Relaxed surfaces of Ga3Ti12C6O6K (P-62m)

Miller indices refer to the conventional cell with roughly a = 5.3 Å, c = 15.3 Å. A slab's termination, or an adsorbate's site, needn't be the most stable one. Unless it was free, the lattice is the bulk crystal's, which may come from another functional.

A (0001) slab (12 C, 6 Ga, 2 K, 12 O and 24 Ti atoms), relaxed in r2SCAN:
56
Lattice="5.2427 0 0 0 9.0806 0 0 0 31.2087" pbc="T T F"
K 0.029 0 8.066
O 3.516 0 9.961
O 0.859 1.51 9.97
O 3.488 3.044 10.012
O 0.859 4.54 10.016
O 3.488 6.037 10.012
O 0.859 7.57 9.97
Ti 1.752 2.986 10.939
Ti 4.379 4.54 10.892
Ti 1.752 6.095 10.939
Ti 1.762 0 11.045
Ti 4.359 1.489 11.026
Ti 4.359 7.592 11.026
C 5.239 0 12.3
C 2.616 1.521 12.286
C 0.003 3.028 12.297
C 2.618 4.54 12.306
C 0.003 6.053 12.297
C 2.616 7.56 12.286
Ti 3.494 0 13.446
Ti 0.875 1.508 13.431
Ti 3.497 3.028 13.406
Ti 0.874 4.54 13.385
Ti 3.497 6.053 13.406
Ti 0.875 7.572 13.431
Ga 1.752 0 15.621
Ga 4.367 1.51 15.613
Ga 1.746 3.03 15.596
Ga 4.373 4.54 15.587
Ga 1.746 6.051 15.596
Ga 4.367 7.57 15.613
Ti 3.495 0 17.823
Ti 0.876 1.513 17.803
Ti 3.496 3.032 17.777
Ti 0.872 4.54 17.763
Ti 3.496 6.049 17.777
Ti 0.876 7.568 17.803
C 5.24 0 18.903
C 2.624 1.513 18.911
C 5.237 3.019 18.922
C 2.617 4.54 18.909
C 5.237 6.061 18.922
C 2.624 7.568 18.911
Ti 1.738 3.052 20.183
Ti 4.383 4.54 20.164
Ti 1.738 6.029 20.183
Ti 1.757 0 20.317
Ti 4.374 1.554 20.269
Ti 4.374 7.526 20.269
O 3.48 0 21.193
O 0.867 1.496 21.197
O 3.481 3.03 21.239
O 0.895 4.54 21.248
O 3.481 6.051 21.239
O 0.867 7.584 21.197
K 2.65 4.54 23.142

A (11-20) slab (24 C, 12 Ga, 4 K, 24 O and 48 Ti atoms), relaxed in r2SCAN with the first 44 atoms held:
112
Lattice="9.0806 0 0 0 15.6487 0 0 0 27.7939" pbc="T T F"
Ga 1.512 0 12.15
Ga 4.54 0 12.147
Ga 7.569 0 12.15
Ti 1.525 4.62 12.142
Ti 7.556 4.62 12.142
Ti 1.525 11.028 12.142
Ti 7.556 11.028 12.142
Ti 4.54 4.62 12.162
Ti 4.54 11.028 12.162
C 0 3.295 13.023
C 3.027 3.313 13.023
C 6.054 3.313 13.023
K 0 7.824 13.023
C 3.027 12.336 13.023
C 6.054 12.336 13.023
C 0 12.354 13.023
Ti 1.513 2.178 13.896
Ti 4.54 2.178 13.897
Ti 7.568 2.178 13.896
O 1.497 5.612 13.887
O 4.54 5.612 13.915
O 7.584 5.612 13.887
O 1.497 10.037 13.887
O 4.54 10.037 13.915
O 7.584 10.037 13.887
Ti 1.513 13.471 13.896
Ti 4.54 13.471 13.897
Ti 7.568 13.471 13.896
Ga 0 0 14.768
Ga 3.029 0 14.771
Ga 6.052 0 14.771
Ti 0 4.62 14.784
Ti 3.015 4.62 14.764
Ti 6.065 4.62 14.764
Ti 0 11.028 14.784
Ti 3.015 11.028 14.764
Ti 6.065 11.028 14.764
C 1.513 3.313 15.644
C 4.54 3.295 15.644
C 7.567 3.313 15.644
K 4.54 7.824 15.644
C 1.513 12.336 15.644
C 7.567 12.336 15.644
C 4.54 12.354 15.644
K 0 7.824 8.189
O 1.49 5.374 8.694
O 4.54 5.382 8.727
O 7.591 5.374 8.694
O 1.49 10.275 8.694
O 4.54 10.267 8.727
O 7.591 10.275 8.694
Ti 0 4.688 9.598
Ti 3.017 4.702 9.568
Ti 6.064 4.702 9.568
Ti 3.017 10.946 9.568
Ti 6.064 10.946 9.568
Ti 0 10.961 9.598
K 4.54 7.824 10.329
C 1.512 3.266 10.415
C 4.54 3.262 10.405
C 7.568 3.266 10.415
C 1.512 12.383 10.415
C 4.54 12.387 10.405
C 7.568 12.383 10.415
Ti 0 2.224 11.23
Ti 3.031 2.229 11.225
Ti 6.05 2.229 11.225
O 0 5.661 11.186
O 3.034 5.654 11.16
O 6.047 5.654 11.16
O 0 9.988 11.186
O 3.034 9.995 11.16
O 6.047 9.995 11.16
Ti 0 13.425 11.23
Ti 3.031 13.42 11.225
Ti 6.05 13.42 11.225
Ti 0 2.125 16.546
Ti 3.024 2.121 16.542
Ti 6.057 2.121 16.542
Ti 0 13.523 16.546
Ti 3.024 13.528 16.542
Ti 6.057 13.528 16.542
O 0 5.562 16.59
O 3.048 5.595 16.587
O 6.032 5.595 16.587
O 0 10.087 16.59
O 3.048 10.054 16.587
O 6.032 10.054 16.587
Ti 1.519 4.527 17.254
Ti 4.54 4.492 17.258
Ti 7.562 4.527 17.254
Ti 1.519 11.122 17.254
Ti 7.562 11.122 17.254
Ti 4.54 11.157 17.258
Ga 1.508 0 17.415
Ga 4.54 0 17.416
Ga 7.572 0 17.415
C 3.029 3.34 18.349
C 6.052 3.34 18.349
C 3.029 12.309 18.349
C 6.052 12.309 18.349
C 0 3.349 18.352
C 0 12.299 18.352
Ti 1.511 2.244 19.08
Ti 4.54 2.227 19.082
Ti 7.569 2.244 19.08
Ti 1.511 13.404 19.08
Ti 4.54 13.422 19.082
Ti 7.569 13.404 19.08
Ga 0 0 19.76
Ga 3.016 0 19.762
Ga 6.064 0 19.762

A (11-21) slab (24 C, 12 Ga, 4 K, 24 O and 48 Ti atoms), relaxed in r2SCAN with the first 53 atoms held:
112
Lattice="9.0806 0 0 4.5403 15.8668 0 0 0 27.7005" pbc="T T F"
Ti 3.027 1.571 11.661
Ti 6.053 1.571 11.661
Ti 9.081 1.571 11.662
K 4.54 7.284 11.733
O 3.043 4.959 12.22
O 6.037 4.959 12.22
O 9.081 4.954 12.248
Ga 6.052 15.145 12.165
Ga 9.081 15.145 12.162
Ga 12.109 15.145 12.165
C 7.567 11.734 12.478
C 10.594 11.734 12.478
C 4.54 11.751 12.481
Ti 1.525 3.836 12.92
Ti 4.54 3.833 12.94
Ti 7.556 3.836 12.92
O 3.043 9.323 12.951
O 6.037 9.323 12.951
O 9.081 9.318 12.979
Ti 6.053 12.708 13.527
Ti 9.081 12.708 13.528
Ti 12.108 12.708 13.527
C 3.027 2.401 13.573
C 6.054 2.401 13.573
C 9.081 2.384 13.57
Ti 4.54 10.153 13.999
Ti 7.556 10.156 13.979
Ti 10.606 10.156 13.979
Ti 1.513 1.138 14.247
Ti 4.54 1.138 14.247
Ti 7.568 1.138 14.247
K 9.081 6.851 14.318
Ga 4.54 14.712 14.747
Ga 7.569 14.712 14.75
Ga 10.592 14.712 14.75
O 1.497 4.526 14.805
O 4.54 4.521 14.833
O 7.584 4.526 14.805
C 6.054 11.301 15.063
C 9.081 11.318 15.066
C 12.107 11.301 15.063
Ti 3.015 3.403 15.506
Ti 6.065 3.403 15.506
Ti 9.081 3.4 15.525
O 7.584 8.89 15.536
O 10.578 8.89 15.536
O 4.54 8.885 15.564
Ti 4.54 12.275 16.113
Ti 7.568 12.275 16.112
Ti 10.594 12.275 16.112
C 1.513 1.968 16.158
C 4.54 1.951 16.155
C 7.567 1.968 16.158
O 3.023 10.511 7.918
O 6.058 10.511 7.918
O 9.081 10.324 7.98
Ti 4.54 10.907 8.889
Ti 7.572 10.914 8.893
Ti 10.589 10.914 8.893
K 9.081 7.6 9.133
O 1.493 5.118 9.7
O 7.587 5.118 9.7
O 4.54 5.14 9.758
C 9.081 12.224 9.923
C 6.054 12.228 9.959
C 12.107 12.228 9.959
O 7.573 9.74 10.332
O 10.588 9.74 10.332
Ti 3.02 4.305 10.441
Ti 6.061 4.305 10.441
O 4.54 9.747 10.353
Ti 9.081 4.295 10.466
Ti 4.54 13.117 10.888
Ti 7.571 13.109 10.885
Ti 10.59 13.109 10.885
C 4.54 2.746 11.014
C 1.513 2.753 11.027
C 7.568 2.753 11.027
Ti 6.056 10.612 11.475
Ti 9.081 10.594 11.494
Ti 12.105 10.612 11.475
Ti 3.014 9.848 16.436
Ti 6.066 9.848 16.436
Ti 9.081 9.853 16.441
K 4.54 6.329 16.648
Ti 3.024 0.644 16.845
Ti 6.057 0.644 16.845
Ti 9.081 0.647 16.849
Ga 6.05 14.255 17.325
Ga 9.081 14.254 17.325
Ga 12.111 14.255 17.325
O 9.081 4.04 17.464
O 3.051 4.081 17.456
O 6.03 4.081 17.456
C 4.54 10.776 17.714
C 7.568 10.784 17.709
C 10.593 10.784 17.709
Ti 1.519 2.893 17.944
Ti 4.54 2.861 17.944
Ti 7.562 2.893 17.944
Ti 6.052 11.77 18.608
Ti 9.081 11.78 18.609
Ti 12.109 11.77 18.608
C 3.029 1.549 18.828
C 6.051 1.549 18.828
C 9.081 1.552 18.83
Ti 1.512 0.333 19.354
Ti 4.54 0.317 19.353
Ti 7.568 0.333 19.354
Ga 4.54 13.872 19.641
Ga 7.56 13.87 19.642
Ga 10.601 13.87 19.642

A (11-22) slab (30 C, 15 Ga, 5 K, 30 O and 60 Ti atoms), relaxed in r2SCAN with the first 56 atoms held:
140
Lattice="9.0806 0 0 0 16.5036 0 0 0 29.0881" pbc="T T F"
C 0 1.459 12.275
C 3.027 1.476 12.281
C 6.054 1.476 12.281
Ti 1.513 0.122 12.749
Ti 4.54 0.122 12.75
Ti 7.568 0.122 12.749
C 1.513 10.864 12.662
C 4.54 10.881 12.668
C 7.567 10.864 12.662
O 0 8.401 12.778
O 3.043 8.41 12.751
O 6.037 8.41 12.751
Ga 0 14.284 12.884
Ga 3.029 14.283 12.887
Ga 6.052 14.283 12.887
K 0 5.754 13.714
O 1.497 3.381 13.831
O 7.584 3.381 13.831
O 4.54 3.372 13.858
Ti 1.525 9.071 13.897
Ti 4.54 9.065 13.916
Ti 7.556 9.071 13.897
Ti 0 11.662 13.851
Ti 3.027 11.663 13.851
Ti 6.053 11.663 13.851
Ti 3.015 2.163 14.347
Ti 6.065 2.163 14.347
Ti 0 2.156 14.366
C 1.513 0.643 14.767
C 4.54 0.626 14.761
C 7.567 0.643 14.767
C 3.027 10.032 15.148
C 6.054 10.032 15.148
O 1.497 7.577 15.237
O 7.584 7.577 15.237
C 0 10.048 15.153
Ti 0 15.793 15.235
Ti 3.027 15.793 15.235
Ti 6.053 15.793 15.235
O 4.54 7.568 15.264
Ga 1.512 13.45 15.372
Ga 7.569 13.45 15.372
Ga 4.54 13.451 15.369
K 4.54 4.921 16.2
O 0 2.54 16.343
O 3.043 2.549 16.317
O 6.037 2.549 16.317
Ti 1.513 10.83 16.336
Ti 4.54 10.83 16.337
Ti 7.568 10.83 16.336
Ti 0 8.232 16.402
Ti 3.015 8.239 16.383
Ti 6.065 8.239 16.383
Ti 1.525 1.33 16.833
Ti 7.556 1.33 16.833
Ti 4.54 1.323 16.852
O 3.022 10.194 7.946
O 6.059 10.194 7.946
O 0 10.017 7.988
K 0 7.23 8.682
O 1.487 4.797 8.879
O 7.594 4.797 8.879
O 4.54 4.851 8.971
Ti 1.513 10.48 8.967
Ti 4.54 10.459 8.96
Ti 7.568 10.48 8.967
Ti 0 3.869 9.532
Ti 3.021 3.921 9.511
Ti 6.06 3.921 9.511
C 1.493 2.246 9.814
C 7.588 2.246 9.814
C 4.54 2.291 9.787
Ti 0 0.995 10.23
Ti 3.037 1.051 10.215
Ti 6.044 1.051 10.215
C 0 11.646 10.162
C 3.03 11.617 10.197
C 6.051 11.617 10.197
O 4.54 9.15 10.282
O 1.504 9.151 10.257
O 7.576 9.151 10.257
Ga 4.54 15.224 10.366
Ga 1.971 15.098 10.564
Ga 7.11 15.098 10.564
Ti 1.517 12.437 11.198
Ti 7.563 12.437 11.198
Ti 4.54 12.459 11.183
O 0 4.232 11.346
O 3.027 4.253 11.325
O 6.054 4.253 11.325
K 4.54 6.597 11.275
Ti 0 9.868 11.501
Ti 3.024 9.89 11.491
Ti 6.056 9.89 11.491
Ti 1.52 2.932 11.934
Ti 7.561 2.932 11.934
Ti 4.54 2.945 11.951
C 0 16.32 17.243
C 3.027 16.324 17.25
C 6.054 16.324 17.25
C 1.512 9.2 17.611
C 4.54 9.204 17.61
C 7.568 9.2 17.611
Ti 1.515 14.924 17.716
Ti 4.54 14.926 17.723
Ti 7.566 14.924 17.716
O 3.036 6.726 17.818
O 6.045 6.726 17.818
O 0 6.711 17.861
Ga 0 12.604 17.865
Ga 3.03 12.61 17.861
Ga 6.051 12.61 17.861
K 0 4.046 18.415
Ti 1.528 7.572 18.783
Ti 4.54 7.574 18.788
Ti 7.552 7.572 18.783
O 1.491 1.701 18.878
O 4.54 1.659 18.875
O 7.589 1.701 18.878
Ti 0 10.043 18.857
Ti 3.029 10.048 18.853
Ti 6.052 10.048 18.853
Ti 0 0.427 19.159
Ti 3.022 0.455 19.166
Ti 6.058 0.455 19.166
C 1.512 15.486 19.817
C 4.54 15.492 19.826
C 7.569 15.486 19.817
C 0 8.302 20.234
C 3.028 8.306 20.223
C 6.052 8.306 20.223
Ti 0 14.194 20.157
Ti 3.028 14.206 20.159
Ti 6.053 14.206 20.159
Ga 1.512 11.901 20.324
Ga 4.54 11.907 20.309
Ga 7.569 11.901 20.324
Ti 1.513 9.23 21.097
Ti 4.54 9.24 21.094
Ti 7.568 9.23 21.097
